Relaxed surfaces of Ba3Lu4O9 (R3)

Miller indices refer to the conventional cell with roughly a = 6.0 Å, c = 24.7 Å. A slab's termination, or an adsorbate's site, needn't be the most stable one. Unless it was free, the lattice is the bulk crystal's, which may come from another functional.

A (11-29) slab (15 Ba, 20 Lu and 45 O atoms), relaxed in r2SCAN with the first 26 atoms held:
80
Lattice="10.3913 0 0 -1.7319 12.2346 0 0 0 25.7502" pbc="T T F"
Ba 8.659 7.817 11.253
O 10.311 0.333 11.443
O 1.736 4.344 11.55
Ba 6.928 4.2 11.753
O 3.535 7.951 11.964
Ba 5.196 0.513 12.179
O 6.358 7.316 12.55
Lu 1.732 9.008 12.546
O 0.499 7.225 12.633
Lu 0 5.028 12.653
Lu 8.659 1.084 12.799
O 4.116 2.974 12.811
O 9.735 2.968 12.817
O 6.419 11.112 12.783
Lu 5.196 9.334 12.9
O 0.589 11.009 12.878
Ba 3.464 5.611 13.286
O 3.383 10.361 13.475
O 6.932 2.138 13.582
Ba 1.732 1.993 13.786
O 8.73 5.745 13.997
Ba 8.659 10.542 14.211
O 1.162 5.109 14.582
Lu 6.928 6.801 14.578
Lu 5.196 2.821 14.685
O 5.694 5.019 14.665
O 5.309 0.352 8.158
Ba 4.933 4.851 8.261
Ba 4.42 10.196 8.288
O 8.167 3.436 8.559
O -0.5 7.348 8.595
O 6.282 11.843 8.614
Lu 3.452 1.088 8.709
O 2.631 3.098 8.738
O 3.984 7.355 8.724
O 0.503 11.553 8.659
Lu 8.631 5.531 8.825
Lu -0.144 9.493 8.773
Lu 6.992 1.532 8.933
O 6.884 6.308 9.512
O 5.316 2.661 9.777
Ba 1.825 6.63 9.933
Ba 0.074 2.652 10.021
O 8.766 10.099 10.068
Lu 5.16 7.342 10.493
O 1.019 9.336 10.482
Lu 6.948 11.239 10.489
O 5.624 9.515 10.588
O 9.371 5.214 10.715
O 2.954 1.071 10.808
Lu 3.484 3.329 10.804
O 4.423 5.277 10.771
O 7.602 1.083 10.915
Lu -0.02 11.554 10.922
O 1.145 8.934 14.811
O 4.587 0.719 14.939
Lu -0.018 7.083 14.907
O 5.954 8.961 14.886
Lu 1.729 11.079 14.876
O 9.243 0.753 15.001
O 8.602 8.224 15.424
Ba 8.593 3.452 15.463
O 1.727 0.055 15.581
Ba 5.131 11.646 15.664
O 3.376 3.427 15.816
Lu 0.069 0.597 16.639
Lu 1.689 4.699 16.586
O 6.095 2.985 16.73
Lu 5.221 4.981 16.791
O 6.345 6.796 16.785
Ba 3.42 8.311 16.776
Lu 6.881 8.922 16.829
O 0.528 2.707 16.865
O 0.627 6.674 16.869
O 2.067 10.743 16.949
O 8.248 10.724 17.045
Ba 3.708 1.297 17.249
O 3.395 5.773 17.328
Ba 0.038 9.279 17.385
O 5.199 9.89 17.446

A (2-1-19) slab (15 Ba, 20 Lu and 45 O atoms), relaxed in r2SCAN with the first 32 atoms held:
80
Lattice="10.3913 0 0 -1.7319 12.2346 0 0 0 26.4543" pbc="T T F"
O 9.311 3.148 11.252
O 4.539 3.154 11.257
Lu 0 5.028 11.25
O 1.223 11.278 11.273
Lu 1.732 9.008 11.357
O 5.785 11.381 11.367
Ba 5.196 0.513 11.724
O 1.736 3.985 12.022
O 8.579 12.029 11.964
Ba 6.928 4.2 12.15
O 3.535 8.515 12.458
Ba 8.659 7.817 12.65
O 6.358 9.15 13.043
Lu 0 11.54 13.035
Lu 3.464 3.29 13.137
O 0.499 9.241 13.126
O 8.151 1.25 13.305
O -0.657 5.36 13.289
O 4.116 5.354 13.284
Lu 5.196 7.234 13.283
O 2.321 1.353 13.4
Lu 6.928 11.214 13.389
Ba 0 2.72 13.756
O 5.115 2.001 13.997
O 6.932 6.191 14.054
Ba 1.732 6.406 14.182
O 8.73 10.721 14.49
Ba 3.464 10.024 14.682
Lu 6.928 1.512 15.068
O 1.162 11.357 15.075
Lu 8.659 5.497 15.169
O 5.694 11.447 15.158
O 8.529 6.819 7.9
Ba 8.808 3.579 8.568
O 6.03 4.717 9.029
Lu -0.193 7.064 9.037
O 3.887 0.972 9.131
O 0.462 5.001 9.084
Lu 1.825 11.061 9.248
O 9.863 1.026 9.256
Lu 5.224 2.766 9.339
Lu 6.969 6.751 9.324
O 0.458 9.338 9.256
Ba 8.413 10.65 9.406
O 6.733 8.906 9.556
O 3.353 9.959 10.003
O 6.89 1.934 10.075
Ba 1.586 1.81 10.414
O 8.681 6.311 10.535
Ba 3.463 5.69 10.615
Lu 8.631 1.071 11.033
O 1.11 6.999 11.03
Lu 5.239 9.342 10.99
O 5.622 6.948 11.164
O 2.954 3.49 15.29
O 7.569 3.552 15.307
Lu 3.456 1.228 15.405
O -1.03 7.56 15.448
Lu -0.015 9.528 15.407
O 4.634 7.497 15.518
Ba 5.22 4.828 15.783
O -0.029 4.178 15.947
O 1.808 8.335 15.895
Ba 7.063 8.876 16.148
O 5.237 0.541 16.44
O 8.051 1.346 17.091
Lu 1.693 3.646 17.129
Lu 3.333 7.755 17.096
O 2.295 1.466 17.162
Lu 5.259 11.611 17.245
Lu 8.787 3.412 17.324
O 8.213 5.502 17.37
O 2.453 5.79 17.474
O -0.212 9.818 17.509
O 3.855 9.841 17.492
Ba 0.003 0.19 17.762
Ba -0.159 7.039 17.825
O 6.942 10.615 17.851
Ba 1.741 11.302 17.928
O 0.094 2.967 18.394

A (10-14) slab (9 Ba, 12 Lu and 27 O atoms), relaxed in r2SCAN with the first 16 atoms held:
48
Lattice="5.9994 0 0 0 10.8024 0 0 0 27.2447" pbc="T T F"
Lu 3 9.026 11.887
O 3.383 0.42 12.215
O 4.613 4.008 12.23
O 1.753 4.414 12.716
Ba 0 10.797 12.663
Lu 3 2.454 12.865
O 4.626 8.469 13.208
O 1.618 8.741 13.532
Lu 0 3.934 13.886
O 1.247 1.942 14.036
Ba 3 6.412 14.071
O 4.37 2.367 14.545
O 5.633 5.954 14.559
Lu 0 8.169 14.86
Ba 3 10.31 15.328
O 5.755 10.267 15.358
Lu 0.013 5.921 8.021
O 5.97 7.921 8.07
O 2.16 10.495 8.354
Ba 2.992 7.951 8.683
Lu 0.205 9.954 8.985
O 1.512 5.393 9.215
O 5.265 1.052 9.287
O 4.589 5.354 9.287
Lu 3.301 0.63 9.874
Ba 0.105 3.159 10.207
O 4.298 9.401 10.153
O 2.636 2.627 10.552
O 1.202 9.343 10.704
Lu 3.038 4.85 10.773
O 2.96 6.895 11.371
Ba 5.996 7.08 11.456
Lu 5.991 1.57 15.925
O 0.389 3.744 16.27
O 1.578 7.511 16.296
O 4.672 7.781 16.619
Lu 5.992 5.846 16.82
Ba 2.983 3.467 17.035
O 1.696 0.811 17.087
O 4.694 1.166 17.727
Lu 2.967 7.17 17.898
O 4.326 5.394 18.014
Ba 0.035 9.531 17.96
O 1.429 5.646 18.385
Lu 2.945 0.593 18.711
O 2.805 9.206 18.746
Ba 0.194 3.647 19.372
O 2.278 2.372 19.512

A (2-1-16) slab (15 Ba, 20 Lu and 45 O atoms), relaxed in r2SCAN with the first 30 atoms held:
80
Lattice="10.3913 0 0 3.4638 10.232 0 0 0 28.0889" pbc="T T F"
O 2.955 7.178 12.098
O 7.517 7.259 12.211
Lu 8.659 9.211 12.338
O 5.267 4.234 12.71
Ba 10.391 3.512 12.76
Ba 5.196 8.529 12.832
O 1.075 0.977 12.899
O 5.848 0.973 12.893
O 10.311 7.776 12.925
Lu 6.928 2.815 13.265
O 8.09 4.741 13.41
O 2.231 4.813 13.51
O 8.664 1.639 13.814
Lu 12.123 7.084 13.877
Ba 3.464 1.825 13.981
Lu 8.659 6.695 14.159
O 8.151 8.937 14.528
O 12.712 9.018 14.641
Lu 10.391 0.738 14.768
O 10.462 5.993 15.14
Ba 5.196 5.271 15.19
Ba 6.928 0.056 15.262
O 6.271 2.736 15.329
O 11.043 2.731 15.323
O 5.115 9.535 15.355
Lu 1.732 4.574 15.695
O 2.894 6.499 15.84
O 7.426 6.572 15.94
O 3.468 3.398 16.244
Lu 6.928 8.843 16.307
O 9.02 8.413 7.834
Ba 10.396 0.497 7.996
O 10.331 3.717 8.012
Ba 10.318 6.254 8.336
O 7.92 1.37 8.473
Lu 10.529 9.621 8.565
O 2.262 1.45 8.75
O 12.226 8.425 8.693
Lu 1.62 3.398 9.24
Lu 8.663 3.206 9.348
Ba 7.137 8.106 9.411
O 8.223 5.376 9.657
O 2.253 5.409 9.779
Lu 3.272 7.361 10.003
O 4.157 9.366 10.227
Ba 5.162 1.84 10.339
O 10.391 2.361 10.357
O 5.103 6.213 10.494
O 9.761 9.672 10.468
Lu 1.762 0.924 10.862
O 7.367 3.059 11.092
O 2.823 2.924 11.161
Lu 6.944 5.323 11.418
O 6.941 10.049 11.372
Lu 3.451 4.907 11.753
Ba 12.044 10.144 11.782
Ba 8.492 3.672 16.351
Lu 3.455 8.499 16.566
O 9.911 0.455 16.91
O 4.065 0.58 16.899
Lu 5.156 2.518 17.163
O 5.225 7.601 17.483
O 6.843 0.958 17.636
Ba 1.76 1.679 17.644
Ba 10.337 7.106 17.608
O 6.154 4.382 17.669
O 11.534 4.496 18.021
O 8.12 8.33 18.219
Lu 6.892 6.411 18.329
O 12.492 8.374 18.256
Lu 8.569 0.285 18.724
Ba 3.616 5.975 18.784
O 8.753 5.241 18.871
Lu 5.32 0.073 18.95
O 4.604 2.095 19.279
O 9.546 2.23 19.293
Lu 10.227 4.086 19.527
O 5.735 5.828 20.007
O 10.475 10.112 20.085
Ba 6.498 3.488 20.157

A (11-29) slab (15 Ba, 20 Lu and 45 O atoms), relaxed in r2SCAN with the first 28 atoms held:
80
Lattice="10.3913 0 0 -1.7319 12.2346 0 0 0 25.8542" pbc="T T F"
O 1.223 4.492 11.166
Lu 1.732 6.699 11.181
O 2.807 8.584 11.199
O 7.58 8.589 11.194
Lu 0 2.714 11.282
O 5.785 4.39 11.261
Ba 6.928 11.226 11.668
O 8.579 3.742 11.858
O 0.005 7.753 11.964
Ba 5.196 7.608 12.168
O 1.803 11.36 12.379
Ba 3.464 3.922 12.594
Lu 1.732 0.182 12.961
O -1.233 10.634 13.048
O 4.626 10.725 12.964
Lu 8.659 8.437 13.067
O 6.419 2.286 13.198
Lu 6.928 4.493 13.213
O 2.384 6.383 13.226
O 8.003 6.377 13.232
Lu 5.196 0.508 13.315
O 0.589 2.183 13.293
Ba 1.732 9.02 13.701
O 3.383 1.535 13.89
O 5.2 5.546 13.997
Ba 0 5.402 14.201
O 6.999 9.154 14.411
Ba 8.659 1.716 14.626
O 0.004 12.039 8.214
O 3.519 3.874 8.296
Ba 6.895 0.005 8.634
Ba 3.437 8.075 8.687
Ba 3.55 1.339 8.825
O 6.137 6.881 8.909
O 7.573 10.917 8.925
Lu 0.068 0.646 9.015
O 6.143 2.728 8.992
Lu 1.721 4.58 9.046
O 0.601 2.759 9.077
O 0.861 6.571 9.127
O 2.737 10.904 9.058
Lu 5.198 4.801 9.247
Lu 6.878 8.891 9.286
Ba 0.254 10.241 9.884
O 5.172 9.73 9.966
O 3.508 5.91 10.128
O 8.693 1.295 10.349
Ba 8.796 6.068 10.52
O 0.998 0.554 10.94
Lu 6.923 2.422 10.926
Lu 3.422 10.647 11.037
O 5.857 0.519 11.061
Lu 5.219 10.183 14.931
O -0.606 8.407 14.953
O 3.955 8.434 15.041
Lu 3.444 6.183 15.066
O 2.756 4.147 15.222
O 7.686 4.204 15.278
O -0.435 12.23 15.278
O 5.924 0.187 15.388
Lu 1.785 2.158 15.373
Lu 8.649 10.498 15.354
O 6.832 11.638 15.761
Ba 6.876 6.866 15.872
Ba 5.116 2.806 15.977
O 0.033 3.273 16.248
O 1.643 6.787 16.221
Lu -0.056 7.979 16.951
Lu 8.67 3.961 17.061
O 4.347 6.403 17.118
Lu 5.375 12.215 17.097
O 2.924 2.047 17.174
Lu 3.477 8.407 17.152
O -1.115 9.88 17.244
O 4.72 10.16 17.191
O 9.124 6.063 17.27
O 7.478 2.098 17.358
Ba 2.071 4.633 17.64
Ba 0.744 11.556 17.598
O 1.628 9.179 17.69

A (01-12) slab (6 Ba, 8 Lu and 18 O atoms), relaxed in r2SCAN with the first 13 atoms held:
32
Lattice="5.9994 0 0 0 8.9832 0 0 0 24.7884" pbc="T T F"
O 1.613 0.224 10.491
O 1.618 3.252 10.499
Lu 0 1.81 10.603
O 4.752 8.963 11.076
Lu 3 7.703 11.188
Ba 0 4.97 11.923
O 3.383 5.564 12.094
O 5.755 2.334 12.694
Ba 3 2.381 12.718
O 2.634 8.037 13.292
Ba 0 8.681 13.474
Lu 3 5.924 14.199
O 1.247 4.649 14.284
O 2.527 4.069 7.917
Ba 0.11 4.392 8.158
O 5.667 0.946 8.537
Ba 3.034 1.667 8.613
O 4.372 6.591 9.536
Lu 5.943 8.024 9.517
Lu 3.009 4.873 9.838
O 1.373 6.411 10.023
O 4.617 3.385 10.071
O 4.319 4.343 14.846
Lu 5.92 2.741 14.906
O 1.623 1.401 15.025
O 4.636 7.16 15.095
O 4.427 1.29 15.294
Lu 2.981 8.704 15.299
Lu 0.089 5.67 15.788
O 1.778 6.965 15.825
Ba 2.87 3.157 16.621
O 0.381 3.823 16.8

A (01-12) slab (6 Ba, 8 Lu and 18 O atoms), relaxed in r2SCAN with the first 20 atoms held:
32
Lattice="5.9994 0 0 0 8.9832 0 0 0 24.7884" pbc="T T F"
O 2.527 4.069 6.667
Ba 0.11 4.392 6.908
O 5.667 0.946 7.287
Ba 3.034 1.667 7.363
O 4.372 6.591 8.286
Lu 5.943 8.024 8.267
Lu 3.009 4.873 8.588
O 4.617 3.385 8.821
O 1.373 6.411 8.773
O 1.613 0.224 9.241
O 1.618 3.252 9.249
Lu 0 1.81 9.353
O 4.752 8.963 9.826
Lu 3 7.703 9.938
Ba 0 4.97 10.673
O 3.383 5.564 10.844
O 5.755 2.334 11.444
Ba 3 2.381 11.468
O 2.634 8.037 12.042
Ba 0 8.681 12.224
Lu 3.038 5.847 12.907
O 1.203 4.638 12.957
Lu 5.932 2.708 13.65
O 4.294 4.261 13.591
O 1.649 1.375 13.78
O 4.661 7.1 13.792
Lu 2.997 8.653 14.035
O 4.462 1.23 14.058
Lu 0.125 5.645 14.511
O 1.822 6.903 14.571
Ba 2.894 3.089 15.394
O 0.42 3.798 15.522

A (01-12) slab (6 Ba, 8 Lu and 18 O atoms), relaxed in r2SCAN with the first 18 atoms held:
32
Lattice="5.9994 0 0 0 8.9832 0 0 0 24.7884" pbc="T T F"
O 0.381 3.823 6.738
Ba 2.87 3.157 6.918
O 1.778 6.965 7.714
Lu 0.089 5.67 7.75
O 4.427 1.29 8.244
Lu 2.981 8.704 8.24
O 4.636 7.16 8.444
O 1.623 1.401 8.513
Lu 5.92 2.741 8.632
O 4.319 4.343 8.693
O 1.247 4.649 9.255
Lu 3 5.924 9.339
Ba 0 8.681 10.064
O 2.634 8.037 10.246
O 5.755 2.334 10.844
Ba 3 2.381 10.82
O 3.383 5.564 11.444
Ba 0 4.97 11.615
Lu 3.03 7.621 12.356
O 4.797 8.875 12.406
O 1.646 0.228 12.885
Lu 0.05 1.829 12.913
O 1.564 3.322 13.052
O 4.589 3.333 13.454
O 1.435 6.415 13.558
Lu 3.034 4.849 13.73
O 4.444 6.534 14.015
Lu 5.988 8.016 13.966
Ba 3.066 1.631 14.898
O 5.734 0.925 14.957
Ba 0.131 4.392 15.361
O 2.557 4.014 15.63

A (01-12) slab with F added as an adsorbate (6 Ba, 1 F, 8 Lu and 18 O atoms, net moment 1 μB), relaxed in r2SCAN with the first 18 atoms held:
33
Lattice="5.9994 0 0 0 8.9832 0 0 0 24.7884" pbc="T T F"
O 0.381 3.823 6.738
Ba 2.87 3.157 6.918
O 1.778 6.965 7.714
Lu 0.089 5.67 7.75
O 4.427 1.29 8.244
Lu 2.981 8.704 8.24
O 4.636 7.16 8.444
O 1.623 1.401 8.513
Lu 5.92 2.741 8.632
O 4.319 4.343 8.693
O 1.247 4.649 9.255
Lu 3 5.924 9.339
Ba 0 8.681 10.064
O 2.634 8.037 10.246
O 5.755 2.334 10.844
Ba 3 2.381 10.82
O 3.383 5.564 11.444
Ba 0 4.97 11.615
Lu 3.023 7.701 12.352
O 4.789 8.924 12.422
O 1.672 0.284 13.006
Lu 5.981 1.802 12.977
O 1.506 3.35 13.256
O 1.385 6.432 13.335
O 4.506 3.361 13.384
Lu 3.005 4.915 13.557
O 4.374 6.545 13.94
Lu 0.002 7.966 14.143
O 5.576 0.985 14.937
Ba 3.07 1.542 14.907
Ba 5.958 4.658 15.399
O 2.489 4.066 15.532
F 0.373 7.039 16.051

A (01-12) slab with F added as an adsorbate (6 Ba, 1 F, 8 Lu and 18 O atoms, net moment 1 μB), relaxed in r2SCAN with the first 20 atoms held:
33
Lattice="5.9994 0 0 0 8.9832 0 0 0 24.7884" pbc="T T F"
O 2.527 4.069 6.667
Ba 0.11 4.392 6.908
O 5.667 0.946 7.287
Ba 3.034 1.667 7.363
O 4.372 6.591 8.286
Lu 5.943 8.024 8.267
Lu 3.009 4.873 8.588
O 4.617 3.385 8.821
O 1.373 6.411 8.773
O 1.613 0.224 9.241
O 1.618 3.252 9.249
Lu 0 1.81 9.353
O 4.752 8.963 9.826
Lu 3 7.703 9.938
Ba 0 4.97 10.673
O 3.383 5.564 10.844
O 5.755 2.334 11.444
Ba 3 2.381 11.468
O 2.634 8.037 12.042
Ba 0 8.681 12.224
O 1.147 4.672 12.941
Lu 2.987 5.926 12.919
Lu 5.934 2.776 13.597
O 4.303 4.328 13.602
O 1.623 1.439 13.693
O 4.427 1.288 13.76
O 4.583 7.148 13.889
Lu 2.986 8.725 14.25
Lu 0.048 5.679 14.525
O 1.705 6.955 14.454
O 0.374 3.807 15.499
Ba 2.866 2.974 15.556
F 2.958 0.55 16.215
